Relaxed crystal structures

ThNi2H6 (P6/mmm), relaxed in r2SCAN:
{"group": "P6/mmm", "cell": {"a": 4.395, "c": 4.291}, "sites": [["Th", "1a", 0, 0, 0], ["Ni", "2d", "1/3", "2/3", 0.5], ["H", "6i", 0.5, 0, 0.2576]]}

Th2NiZnGe2 (Pmm2), relaxed in r2SCAN:
{"group": "Pmm2", "cell": {"a": 4.147, "b": 4.181, "c": 7.252}, "sites": [["Th", "1a", 0, 0, 0], ["Th", "1b", 0, 0.5, 0.4731], ["Ni", "1c", 0.5, 0, 0.3174], ["Zn", "1d", 0.5, 0.5, 0.8187], ["Ge", "1c", 0.5, 0, 0.6438], ["Ge", "1d", 0.5, 0.5, 0.1577]]}

DyThNi4 (F-43m), relaxed in r2SCAN:
{"group": "F-43m", "cell": {"a": 7.184}, "sites": [["Dy", "4a", 0, 0, 0], ["Th", "4c", 0.25, 0.25, 0.25], ["Ni", "16e", 0.6256, 0.6256, 0.6256]]}

ThNi2Al (P63/mmc), relaxed in r2SCAN:
{"group": "P6_3/mmc", "cell": {"a": 4.213, "c": 9.081}, "sites": [["Th", "2c", "1/3", "2/3", 0.25], ["Ni", "4f", "1/3", "2/3", 0.5577], ["Al", "2a", 0, 0, 0]]}

ThNi2Al (Pmma), relaxed in r2SCAN:
{"group": "Pmma", "cell": {"a": 5.167, "b": 4.049, "c": 6.642}, "sites": [["Th", "2e", 0.25, 0, 0.2245], ["Ni", "2e", 0.25, 0, 0.6441], ["Ni", "2d", 0, 0.5, 0.5], ["Al", "2f", 0.25, 0.5, 0.833]]}

ThNi2In2 (C2/m), relaxed in r2SCAN:
{"group": "C2/m", "cell": {"a": 9.714, "b": 4.059, "c": 5.181, "beta": 104.57}, "sites": [["Th", "2a", 0, 0, 0], ["Ni", "4i", 0.2842, 0, 0.8832], ["In", "4i", 0.3461, 0, 0.4158]]}

ThNi2In2 (P4/nmm), relaxed in r2SCAN:
{"group": "P4/nmm", "origin": 2, "cell": {"a": 4.457, "c": 10.01}, "sites": [["Th", "2c", 0.25, 0.25, 0.2698], ["In", "2a", 0.75, 0.25, 0], ["Ni", "2b", 0.75, 0.25, 0.5], ["In", "2c", 0.25, 0.25, 0.6229], ["Ni", "2c", 0.25, 0.25, 0.8689]]}

ThNi2In2 (P21/m), relaxed in r2SCAN:
{"group": "P2_1/m", "cell": {"a": 4.644, "b": 4.396, "c": 9.92, "beta": 80.04}, "sites": [["Th", "2e", 0.2222, 0.25, 0.2603], ["In", "2e", 0.7827, 0.25, -0.0021], ["Ni", "2e", 0.8751, 0.25, 0.4954], ["In", "2e", 0.3323, 0.25, 0.6057], ["Ni", "2e", 0.3493, 0.25, 0.8569]]}

ThNi5P2 (Immm), relaxed in r2SCAN:
{"group": "Immm", "cell": {"a": 3.755, "b": 6.366, "c": 8.921}, "sites": [["Th", "2a", 0, 0, 0], ["Ni", "2d", 0.5, 0, 0.5], ["Ni", "8l", 0, 0.1897, 0.3468], ["P", "4j", 0.5, 0, 0.2598]]}

ThNi5P2 (Immm), relaxed in PBEsol:
{"group": "Immm", "cell": {"a": 3.722, "b": 6.35, "c": 8.867}, "sites": [["Th", "2a", 0, 0, 0], ["Ni", "2d", 0.5, 0, 0.5], ["Ni", "8l", 0, 0.1895, 0.3474], ["P", "4j", 0.5, 0, 0.259]]}

ThNi5Ge2 (Immm), no spin, relaxed in r2SCAN:
{"group": "Immm", "cell": {"a": 3.78, "b": 6.485, "c": 9.37}, "sites": [["Th", "2a", 0, 0, 0], ["Ni", "2d", 0.5, 0, 0.5], ["Ni", "8l", 0, 0.1872, 0.3633], ["Ge", "4j", 0.5, 0, 0.2581]]}
